Relaxed structures from a DFT study of S substituting for Ru at the coincidence interface of RuAl(110) with Si-terminated 3C-SiC(111)

They can include metastable forms and reference structures, such as a clean host or a free molecule. Learned potentials proposed many of the starting structures, and made any amorphous part.

A periodic cell (Al78C80Ru77SSi80), relaxed in r2SCAN with the first 66 atoms held:
316
Lattice="-8.9482 8.4365 0 -5.9655 -12.6547 0 -0.5415 -0.1772 22.9711" pbc="T T T"
Si -8.289 -10.577 20.204
Si -5.266 -9.76 20.234
Si -10.53 -8.459 20.198
Si -4.512 -6.818 20.2
Si -12.781 -6.377 20.186
Si -9.772 -5.571 20.23
Si -6.78 -4.674 20.187
Si -14.988 -4.277 20.176
Si -3.815 -3.89 20.176
Si -11.979 -3.455 20.225
Si -9.026 -2.583 20.207
Si -6.049 -1.75 20.206
Si -3.044 -0.958 20.249
Si -11.249 -0.465 20.199
Si -8.294 0.38 20.213
Si -5.274 1.254 20.211
Si -10.504 2.497 20.154
Si -7.533 3.328 20.23
Si -9.776 5.386 20.202
Si -7.515 -7.658 20.253
C -7.003 -9.369 20.807
C -9.242 -7.257 20.842
C -3.278 -5.556 20.793
C -11.516 -5.171 20.834
C -8.513 -4.281 20.769
C -5.529 -3.414 20.829
C -2.553 -2.675 20.818
C -10.742 -2.168 20.755
C -12.961 -0.067 20.777
C -10.011 0.809 20.804
C -7.011 1.589 20.839
C -9.258 3.713 20.79
C -6.299 4.602 20.774
C -8.579 6.693 20.828
C -6.235 -6.356 20.936
C -13.73 -3.068 20.883
C -7.768 -1.312 20.882
C -4.812 -0.457 20.858
C -1.851 0.372 20.894
C -4.04 2.533 20.858
Ru -6.372 -0.106 22.499
Ru -6.388 -4.475 22.636
Ru -15.377 -4.432 22.608
Ru -3.488 -0.151 22.619
Ru -9.481 -8.559 22.699
Ru -6.478 -8.618 22.744
Ru -3.326 -4.41 22.695
Ru -9.369 -4.341 22.678
Ru -9.439 -0.077 22.74
Al -11.008 1.851 22.734
Al -10.937 -6.439 22.801
Ru -12.351 -4.352 22.76
Al -4.968 -2.362 22.795
Al -2.024 -2.256 22.817
Al -10.909 -2.214 22.808
Al -7.884 -2.237 22.832
Al -7.847 1.945 22.787
Ru -6.439 4.141 22.818
Al -7.944 6.161 22.79
Al -7.885 -10.7 22.891
Al -7.975 -6.51 22.857
Al -4.991 -6.472 22.894
Al -13.923 -2.303 22.874
Ru -12.575 -0.149 22.872
Al -4.851 2.02 22.853
Ru -9.382 3.953 22.886
Al -7.368 -4.185 1.829
Al -4.385 -4.203 1.836
Ru -5.879 -2.086 1.835
Al -4.42 0.019 1.847
Ru -8.898 2.181 1.819
Ru -8.884 6.32 1.832
Ru -5.903 -10.547 1.904
Al -10.32 -8.412 1.903
Al -7.413 -8.41 1.86
Ru -11.857 -6.305 1.891
Ru -8.895 -6.272 1.885
Ru -5.914 -6.302 1.927
Al -13.357 -4.204 1.891
Al -10.396 -4.172 1.906
Ru -11.865 -2.061 1.88
Ru -8.867 -2.089 1.856
Ru -2.932 -2.062 1.86
Al -10.325 0.02 1.9
Al -7.374 0.028 1.854
Al -1.396 0.001 1.882
Ru -11.863 2.108 1.899
Ru -5.876 2.126 1.853
Ru -2.894 2.096 1.902
Al -4.472 -8.42 1.976
Al -7.35 4.247 1.983
Al -10.453 4.256 1.954
Al -7.378 -10.542 4.029
Ru -8.863 -8.423 3.982
Ru -5.913 -8.426 4.005
Al -10.369 -6.307 4
Al -7.394 -6.303 4.006
Al -4.397 -6.311 4.029
Ru -14.839 -4.212 3.98
Ru -11.871 -4.201 3.985
Ru -8.869 -4.189 3.967
Ru -5.886 -4.192 3.957
Ru -2.94 -4.194 4.005
Al -13.338 -2.085 4.004
Al -10.372 -2.081 3.986
Al -7.382 -2.082 3.977
Al -4.396 -2.082 3.996
Al -1.427 -2.094 3.997
Ru -11.85 0.032 4.004
Ru -8.872 0.034 3.972
Ru -5.898 0.021 3.951
Ru -2.909 0.011 3.98
Al -10.364 2.138 4.007
Al -7.409 2.135 3.975
Al -4.398 2.122 4.006
Ru -8.895 4.24 3.998
Ru -5.881 4.23 3.989
Al -7.399 6.336 3.984
Al -10.366 -4.202 6.045
Ru -5.851 -10.53 6.105
Al -10.381 -8.431 6.057
Al -7.362 -8.438 6.074
Al -4.39 -8.402 6.095
Ru -11.877 -6.306 6.088
Ru -8.865 -6.31 6.089
Ru -5.895 -6.313 6.127
Al -13.356 -4.202 6.086
Al -7.383 -4.198 6.051
Al -4.405 -4.2 6.107
Ru -11.854 -2.077 6.129
Ru -8.894 -2.081 6.087
Ru -5.889 -2.103 6.087
Ru -2.903 -2.098 6.141
Al -10.371 0.035 6.096
Al -7.39 0.017 6.072
Al -4.413 0.008 6.054
Al -1.406 0.007 6.082
Ru -8.887 2.143 6.137
Ru -5.918 2.119 6.081
Ru -2.909 2.097 6.14
Ru -11.851 2.151 6.146
Al -10.372 4.246 6.11
Al -7.391 4.233 6.074
Ru -8.871 6.337 6.125
Al -7.303 -10.545 8.112
Ru -8.868 -8.431 8.128
Al -10.355 -6.313 8.141
Ru -8.896 -4.196 8.126
Al -7.402 -2.09 8.124
Al -4.455 2.115 8.138
Ru -5.89 -8.401 8.222
Al -7.41 -6.305 8.244
Ru -14.853 -4.226 8.214
Ru -11.84 -4.197 8.155
Ru -5.925 -4.242 8.19
Al -4.406 -2.141 8.234
Al -10.391 -2.047 8.233
Ru -8.88 0.047 8.194
Ru -5.866 -0.006 8.151
Ru -2.93 -0.042 8.224
Ru -11.872 0.093 8.236
Al -7.362 2.125 8.227
Ru -5.905 4.243 8.17
Ru -8.857 4.255 8.234
Al -4.417 -6.292 8.281
Ru -2.895 -4.194 8.257
Al -13.306 -2.077 8.254
Al -1.407 -2.117 8.291
Al -10.347 2.15 8.316
Al -7.384 6.359 8.261
Al -10.399 -8.423 10.118
Al -7.374 -8.327 10.136
Al -4.478 -4.195 10.145
Al -7.53 -4.221 10.171
Al -13.254 -4.14 10.168
Al -10.317 -4.083 10.19
Al -1.407 -0.086 10.188
Al -7.3 0.016 10.182
Al -10.387 0.07 10.227
Al -10.267 4.219 10.216
Al -7.349 4.272 10.204
Al -4.421 -8.43 10.268
Ru -11.805 -6.279 10.343
Ru -8.844 -2.061 10.288
Ru -6.004 -2.15 10.266
Al -4.516 -0.161 10.265
Ru -5.755 2.08 10.341
Ru -5.881 -10.562 10.366
Ru -9.045 -6.332 10.363
Ru -11.834 -2.059 10.449
Ru -8.75 2.078 10.529
Ru -11.936 2.217 10.635
S -8.25 -10.485 10.731
Ru -8.806 6.449 10.729
Ru -6.023 -6.243 10.777
Ru -2.904 -2.209 10.802
Si -10.405 2.406 12.528
Si -5.371 -9.768 12.596
Si -7.625 -7.562 12.648
Si -4.517 -6.82 12.603
Si -12.741 -6.377 12.554
Si -9.755 -5.525 12.578
Si -15.002 -4.172 12.621
Si -3.857 -3.775 12.64
Si -12.005 -3.296 12.617
Si -9.049 -2.541 12.621
Si -6.084 -1.659 12.582
Si -11.328 -0.583 12.633
Si -5.376 1.309 12.624
Si -7.614 3.248 12.612
Si -10.587 -8.488 12.659
Si -6.788 -4.624 12.669
Si -3.139 -0.79 12.71
Si -8.34 0.477 12.655
Si -9.801 5.435 12.66
Si -8.33 -10.514 12.872
C -3.286 -5.504 13.129
C -6.299 -6.351 13.201
C -11.516 -5.06 13.199
C -2.584 -2.524 13.209
C -8.533 6.735 13.171
C -7.07 -9.251 13.328
C -9.336 -7.213 13.322
C -8.529 -4.244 13.279
C -5.556 -3.368 13.292
C -13.753 -2.981 13.327
C -7.803 -1.251 13.274
C -4.853 -0.395 13.304
C -13.051 -0.068 13.274
C -1.835 0.417 13.304
C -10.085 0.743 13.305
C -9.321 3.759 13.295
C -6.359 4.58 13.253
C -10.738 -2.17 13.404
C -7.07 1.649 13.391
C -4.094 2.511 13.368
Si -3.303 -5.538 15.103
Si -11.522 -5.09 15.125
Si -8.539 6.709 15.135
Si -7.056 -9.281 15.207
Si -9.303 -7.206 15.195
Si -6.293 -6.366 15.155
Si -8.537 -4.248 15.165
Si -5.562 -3.392 15.168
Si -13.76 -2.984 15.187
Si -2.598 -2.552 15.164
Si -10.765 -2.155 15.229
Si -7.802 -1.279 15.168
Si -4.836 -0.422 15.185
Si -13.026 -0.054 15.162
Si -1.831 0.4 15.203
Si -10.048 0.777 15.175
Si -7.06 1.656 15.224
Si -4.083 2.512 15.237
Si -9.305 3.752 15.165
Si -6.325 4.597 15.151
C -5.039 -5.106 15.736
C -11.045 4.183 15.749
C -6.551 -10.992 15.807
C -8.785 -8.886 15.845
C -5.796 -8.044 15.808
C -11.044 -6.783 15.779
C -8.026 -5.948 15.784
C -13.266 -4.692 15.768
C -10.27 -3.859 15.818
C -7.288 -2.983 15.792
C -4.314 -2.128 15.786
C -12.514 -1.733 15.818
C -1.33 -1.311 15.766
C -9.522 -0.888 15.831
C -6.552 -0.034 15.838
C -3.564 0.807 15.83
C -11.782 1.221 15.767
C -8.809 2.063 15.803
C -5.815 2.925 15.829
C -8.057 5.019 15.771
Si -6.547 -10.997 17.694
Si -8.782 -8.884 17.722
Si -5.79 -8.06 17.707
Si -11.035 -6.791 17.677
Si -8.026 -5.955 17.689
Si -5.044 -5.116 17.652
Si -13.26 -4.69 17.669
Si -10.27 -3.854 17.704
Si -7.288 -2.991 17.681
Si -4.311 -2.149 17.686
Si -12.504 -1.735 17.698
Si -1.33 -1.322 17.686
Si -9.522 -0.885 17.697
Si -6.547 -0.033 17.712
Si -3.562 0.804 17.714
Si -11.77 1.212 17.665
Si -8.788 2.058 17.684
Si -5.803 2.926 17.702
Si -11.035 4.17 17.659
Si -8.047 5.007 17.676
C -8.278 -10.593 18.327
C -5.286 -9.765 18.324
C -10.52 -8.47 18.306
C -7.511 -7.63 18.343
C -4.548 -6.794 18.303
C -12.778 -6.378 18.294
C -9.769 -5.55 18.321
C -6.77 -4.694 18.288
C -15.006 -4.265 18.292
C -3.815 -3.847 18.276
C -12.016 -3.441 18.313
C -9.009 -2.581 18.314
C -6.038 -1.731 18.321
C -3.064 -0.898 18.337
C -11.255 -0.469 18.293
C -8.279 0.372 18.325
C -5.288 1.233 18.328
C -10.526 2.477 18.271
C -7.538 3.312 18.314
C -9.781 5.422 18.289

A periodic cell (Al78C80Ru77SSi80), relaxed in r2SCAN with the first 66 atoms held:
316
Lattice="-8.9482 8.4365 0 -5.9655 -12.6547 0 -0.5415 -0.1772 22.9711" pbc="T T T"
Si -8.289 -10.577 20.204
Si -5.266 -9.76 20.234
Si -10.53 -8.459 20.198
Si -4.512 -6.818 20.2
Si -12.781 -6.377 20.186
Si -9.772 -5.571 20.23
Si -6.78 -4.674 20.187
Si -14.988 -4.277 20.176
Si -3.815 -3.89 20.176
Si -11.979 -3.455 20.225
Si -9.026 -2.583 20.207
Si -6.049 -1.75 20.206
Si -3.044 -0.958 20.249
Si -11.249 -0.465 20.199
Si -8.294 0.38 20.213
Si -5.274 1.254 20.211
Si -10.504 2.497 20.154
Si -7.533 3.328 20.23
Si -9.776 5.386 20.202
Si -7.515 -7.658 20.253
C -7.003 -9.369 20.807
C -9.242 -7.257 20.842
C -3.278 -5.556 20.793
C -11.516 -5.171 20.834
C -8.513 -4.281 20.769
C -5.529 -3.414 20.829
C -2.553 -2.675 20.818
C -10.742 -2.168 20.755
C -12.961 -0.067 20.777
C -10.011 0.809 20.804
C -7.011 1.589 20.839
C -9.258 3.713 20.79
C -6.299 4.602 20.774
C -8.579 6.693 20.828
C -6.235 -6.356 20.936
C -13.73 -3.068 20.883
C -7.768 -1.312 20.882
C -4.812 -0.457 20.858
C -1.851 0.372 20.894
C -4.04 2.533 20.858
Ru -6.372 -0.106 22.499
Ru -6.388 -4.475 22.636
Ru -15.377 -4.432 22.608
Ru -3.488 -0.151 22.619
Ru -9.481 -8.559 22.699
Ru -6.478 -8.618 22.744
Ru -3.326 -4.41 22.695
Ru -9.369 -4.341 22.678
Ru -9.439 -0.077 22.74
Al -11.008 1.851 22.734
Al -10.937 -6.439 22.801
Ru -12.351 -4.352 22.76
Al -4.968 -2.362 22.795
Al -2.024 -2.256 22.817
Al -10.909 -2.214 22.808
Al -7.884 -2.237 22.832
Al -7.847 1.945 22.787
Ru -6.439 4.141 22.818
Al -7.944 6.161 22.79
Al -7.885 -10.7 22.891
Al -7.975 -6.51 22.857
Al -4.991 -6.472 22.894
Al -13.923 -2.303 22.874
Ru -12.575 -0.149 22.872
Al -4.851 2.02 22.853
Ru -9.382 3.953 22.886
Al -7.373 -4.179 1.827
Al -4.393 -4.2 1.831
Ru -5.884 -2.081 1.836
Al -4.428 0.024 1.848
Ru -8.906 2.18 1.818
Ru -8.893 6.329 1.828
Ru -5.91 -10.54 1.905
Al -10.325 -8.406 1.9
Al -7.42 -8.404 1.86
Ru -11.864 -6.297 1.889
Ru -8.901 -6.264 1.885
Ru -5.922 -6.298 1.927
Al -13.369 -4.197 1.889
Al -10.406 -4.164 1.905
Ru -11.877 -2.052 1.885
Ru -8.872 -2.082 1.856
Ru -2.941 -2.057 1.858
Al -10.332 0.023 1.906
Al -7.38 0.032 1.859
Al -1.409 0.007 1.881
Ru -11.869 2.107 1.899
Ru -5.883 2.131 1.85
Ru -2.9 2.103 1.901
Al -10.461 4.259 1.949
Al -4.482 -8.415 1.981
Al -7.359 4.252 1.978
Al -7.381 -10.527 4.025
Ru -8.875 -8.416 3.98
Ru -5.932 -8.41 4.013
Al -10.38 -6.293 3.996
Al -7.414 -6.288 4.012
Al -4.411 -6.303 4.025
Ru -14.864 -4.198 3.981
Ru -11.897 -4.183 3.978
Ru -8.883 -4.171 3.96
Ru -5.895 -4.179 3.954
Ru -2.957 -4.188 3.997
Al -13.377 -2.07 4.027
Al -10.388 -2.068 3.99
Al -7.393 -2.071 3.983
Al -4.406 -2.07 4.001
Al -1.449 -2.084 3.98
Ru -11.872 0.039 4.014
Ru -8.885 0.039 3.98
Ru -5.907 0.027 3.957
Ru -2.923 0.026 3.983
Al -10.378 2.141 4.007
Al -7.424 2.141 3.967
Al -4.415 2.134 3.992
Ru -8.914 4.245 3.989
Ru -5.896 4.241 3.981
Al -7.428 6.348 3.969
Al -10.398 -8.406 6.049
Ru -11.926 -6.287 6.048
Al -10.402 -4.189 6.018
Al -7.393 -4.186 6.046
Al -7.388 -8.402 6.093
Al -4.431 -8.394 6.114
Ru -8.89 -6.29 6.106
Ru -5.905 -6.293 6.122
Al -13.408 -4.173 6.076
Al -4.422 -4.184 6.109
Ru -11.888 -2.054 6.128
Ru -8.913 -2.075 6.091
Ru -5.902 -2.081 6.097
Ru -2.91 -2.083 6.15
Al -10.387 0.046 6.102
Al -7.408 0.027 6.073
Al -4.409 0.022 6.066
Al -1.443 0.033 6.102
Ru -5.934 2.129 6.063
Ru -2.921 2.125 6.096
Ru -11.874 2.158 6.144
Ru -8.904 2.154 6.133
Al -10.402 4.246 6.101
Al -7.419 4.247 6.054
Ru -8.93 6.353 6.109
Ru -5.915 -10.507 6.16
Ru -8.908 -8.397 8.144
Al -10.448 -6.304 8.06
Ru -11.871 -4.176 8.129
Ru -8.938 -4.161 8.119
Al -7.417 -2.058 8.13
Ru -5.879 0.019 8.148
Al -4.444 2.135 8.095
Ru -5.935 4.261 8.136
Al -7.418 -6.304 8.212
Ru -14.884 -4.189 8.217
Ru -5.958 -4.231 8.198
Al -4.404 -2.115 8.231
Al -10.424 -1.978 8.227
Ru -2.946 -0.006 8.241
Ru -11.906 0.122 8.246
Ru -8.89 0.072 8.199
Al -7.376 2.142 8.229
Ru -8.89 4.26 8.205
Al -7.475 6.378 8.175
Al -7.432 -10.52 8.253
Ru -5.939 -8.351 8.257
Al -4.435 -6.27 8.281
Ru -2.92 -4.179 8.263
Al -1.434 -2.077 8.342
Al -13.358 -2.031 8.265
Al -10.374 2.164 8.313
Al -10.423 -8.312 10.104
Al -10.462 -3.874 10.129
Al -7.448 -8.477 10.213
Ru -12.011 -6.265 10.233
Al -4.517 -4.182 10.155
Al -13.31 -4.074 10.171
Al -7.483 -4.141 10.157
Al -10.407 0.103 10.228
Al -7.282 0.076 10.185
Al -10.266 4.23 10.216
Al -7.387 4.245 10.179
Al -4.469 -8.387 10.278
Ru -5.982 -2.08 10.251
Ru -8.844 -2.034 10.297
Al -4.441 -0.11 10.275
Al -1.505 0.079 10.257
Ru -5.713 2.115 10.318
Ru -5.907 -10.526 10.368
Ru -3.048 2.179 10.369
Ru -11.879 -1.969 10.467
Ru -8.776 2.09 10.527
S -9.723 -5.91 10.729
Ru -11.961 2.244 10.652
Ru -8.866 6.499 10.675
Ru -2.919 -2.265 10.823
Ru -6.075 -6.283 10.859
Si -12.68 -6.368 12.54
Si -10.382 2.409 12.529
Si -8.273 -10.547 12.612
Si -5.34 -9.787 12.59
Si -4.479 -6.843 12.614
Si -14.993 -4.204 12.621
Si -3.841 -3.785 12.636
Si -11.98 -3.301 12.638
Si -9.032 -2.542 12.623
Si -6.061 -1.657 12.575
Si -11.309 -0.595 12.639
Si -5.343 1.317 12.627
Si -7.596 3.25 12.607
Si -9.779 5.445 12.649
Si -10.539 -8.542 12.674
Si -7.532 -7.626 12.676
Si -6.774 -4.646 12.665
Si -3.111 -0.785 12.704
Si -8.326 0.472 12.653
Si -9.77 -5.525 12.851
C -3.261 -5.51 13.126
C -6.251 -6.365 13.208
C -2.568 -2.527 13.202
C -6.319 4.57 13.245
C -8.492 6.719 13.172
C -7.042 -9.307 13.319
C -9.276 -7.244 13.312
C -11.504 -5.059 13.287
C -8.504 -4.251 13.302
C -5.55 -3.379 13.28
C -13.735 -3.004 13.319
C -7.783 -1.259 13.274
C -4.832 -0.396 13.293
C -13.025 -0.087 13.287
C -1.808 0.41 13.289
C -10.069 0.739 13.304
C -9.301 3.766 13.292
C -10.713 -2.177 13.416
C -7.051 1.645 13.378
C -4.042 2.481 13.362
Si -3.286 -5.543 15.101
Si -6.304 4.585 15.144
Si -8.523 6.701 15.132
Si -7.043 -9.316 15.191
Si -9.275 -7.239 15.204
Si -6.27 -6.378 15.157
Si -11.517 -5.09 15.177
Si -8.516 -4.25 15.198
Si -5.549 -3.399 15.161
Si -13.749 -2.997 15.187
Si -2.584 -2.555 15.153
Si -10.746 -2.16 15.241
Si -7.787 -1.281 15.17
Si -4.818 -0.425 15.178
Si -13.011 -0.065 15.167
Si -1.817 0.397 15.18
Si -10.034 0.774 15.175
Si -7.043 1.652 15.216
Si -4.05 2.489 15.219
Si -9.289 3.753 15.161
C -5.025 -5.111 15.734
C -11.032 4.18 15.745
C -6.535 -11.01 15.81
C -8.763 -8.908 15.847
C -5.787 -8.061 15.801
C -11.02 -6.797 15.782
C -8.008 -5.962 15.784
C -13.26 -4.698 15.789
C -10.252 -3.86 15.843
C -7.272 -2.985 15.799
C -4.303 -2.134 15.778
C -12.5 -1.745 15.82
C -1.317 -1.316 15.76
C -9.506 -0.89 15.835
C -6.537 -0.038 15.833
C -3.545 0.793 15.83
C -11.77 1.215 15.768
C -8.794 2.061 15.797
C -5.791 2.914 15.821
C -8.037 5.013 15.771
Si -6.538 -11.006 17.693
Si -8.77 -8.895 17.722
Si -5.783 -8.068 17.702
Si -11.022 -6.8 17.68
Si -8.016 -5.963 17.693
Si -5.035 -5.119 17.651
Si -13.257 -4.694 17.68
Si -10.259 -3.854 17.719
Si -7.277 -2.992 17.687
Si -4.303 -2.153 17.681
Si -12.497 -1.74 17.7
Si -1.323 -1.326 17.679
Si -9.512 -0.885 17.7
Si -6.538 -0.035 17.709
Si -3.552 0.797 17.71
Si -11.761 1.209 17.665
Si -8.778 2.056 17.681
Si -5.791 2.92 17.695
Si -11.026 4.167 17.656
Si -8.036 5.002 17.674
C -8.27 -10.6 18.329
C -5.279 -9.771 18.324
C -10.509 -8.477 18.307
C -7.503 -7.637 18.345
C -4.542 -6.799 18.302
C -12.768 -6.382 18.296
C -9.76 -5.555 18.324
C -6.763 -4.698 18.288
C -15.002 -4.27 18.297
C -3.808 -3.85 18.275
C -12.01 -3.445 18.319
C -8.999 -2.581 18.32
C -6.029 -1.732 18.32
C -3.057 -0.904 18.337
C -11.248 -0.472 18.293
C -8.27 0.371 18.324
C -5.279 1.229 18.328
C -10.518 2.474 18.27
C -7.527 3.308 18.312
C -9.772 5.419 18.287
